Relaxed structures: In2Se3-tet on WSeS

In the stack, the two sheets are strained by up to about 3% to share a cell.

The stack (In24S19Se55W19), relaxed in r2SCAN+rVV10:
117
Lattice="14.0419 0 0 -7.0209 12.1606 0 0 0 27.413" pbc="T T F"
Se 3.695 0.427 6.997
Se 9.238 1.068 6.999
Se 0.741 1.704 6.998
Se 6.282 2.348 7
Se 11.825 2.984 6.993
Se 3.329 3.625 6.997
Se 8.866 4.266 6.996
Se 0.372 4.904 6.984
Se 5.913 5.546 6.999
Se -2.59 6.185 6.983
Se 2.96 6.827 6.99
Se 8.495 7.466 6.996
Se 0.001 8.109 6.98
Se 5.543 8.748 6.999
Se -2.96 9.389 6.989
Se 2.589 10.031 6.993
Se -5.915 10.667 7
Se -0.369 11.312 6.992
Se 5.174 11.948 7.001
W 0.001 0 8.711
W 5.542 0.639 8.705
W 11.086 1.282 8.707
W 2.588 1.921 8.707
W 8.13 2.56 8.709
W -0.367 3.202 8.698
W 5.173 3.841 8.708
W 10.718 4.48 8.696
W 2.217 5.122 8.695
W 7.761 5.759 8.707
W -0.739 6.401 8.683
W 4.803 7.041 8.704
W -3.695 7.678 8.694
W 1.845 8.321 8.691
W 7.39 8.959 8.708
W -1.11 9.6 8.69
W 4.433 10.242 8.707
W -4.065 10.879 8.704
W 1.477 11.521 8.703
S 3.695 0.423 10.242
S 9.238 1.066 10.245
S 0.74 1.712 10.242
S 6.28 2.346 10.246
S 11.831 2.994 10.235
S 3.322 3.633 10.24
S 8.875 4.267 10.24
S 0.368 4.916 10.222
S 5.912 5.55 10.244
S -2.579 6.188 10.22
S 2.947 6.831 10.23
S 8.506 7.464 10.24
S -0.004 8.104 10.216
S 5.539 8.747 10.244
S -2.953 9.38 10.228
S 2.58 10.025 10.236
S -5.91 10.664 10.245
S -0.374 11.299 10.234
S 5.172 11.95 10.246
Se 0.308 0.168 13.669
Se 7.333 0.175 13.673
Se 3.821 2.195 13.671
Se 10.837 2.194 13.674
Se 0.309 4.216 13.684
Se 7.328 4.224 13.669
Se 3.825 6.245 13.677
Se -3.208 6.251 13.685
Se 0.314 8.279 13.691
Se 7.328 8.279 13.672
Se -3.201 10.31 13.678
Se 3.826 10.305 13.673
In 4.991 0.172 14.905
In 12.013 0.169 14.904
In 1.48 2.191 14.905
In 8.499 2.197 14.905
In -2.031 4.218 14.905
In 4.994 4.222 14.904
In 1.484 6.247 14.907
In 8.497 6.25 14.905
In -2.034 8.278 14.906
In 4.991 8.277 14.904
In -5.542 10.306 14.904
In 1.486 10.309 14.905
Se 4.992 0.17 17.421
Se 12.012 0.17 17.42
Se 1.48 2.194 17.42
Se 8.501 2.197 17.42
Se -2.029 4.223 17.42
Se 4.992 4.223 17.42
Se 1.481 6.249 17.421
Se 8.5 6.25 17.421
Se -2.031 8.276 17.421
Se 4.99 8.276 17.42
Se -5.539 10.304 17.42
Se 1.483 10.305 17.42
In 2.648 0.17 19.097
In 9.669 0.17 19.097
In -0.859 2.198 19.097
In 6.162 2.199 19.097
In 2.651 4.223 19.097
In 9.671 4.223 19.097
In -0.862 6.25 19.097
In 6.159 6.25 19.097
In -4.37 8.279 19.097
In 2.653 8.279 19.097
In -0.86 10.304 19.097
In 6.161 10.304 19.097
Se 0.309 0.17 20.404
Se 7.33 0.17 20.404
Se 3.82 2.196 20.404
Se 10.841 2.196 20.404
Se 0.31 4.225 20.404
Se 7.331 4.225 20.405
Se -3.202 6.251 20.404
Se 3.819 6.251 20.404
Se 0.31 8.277 20.403
Se 7.331 8.277 20.404
Se -3.2 10.305 20.404
Se 3.821 10.305 20.404
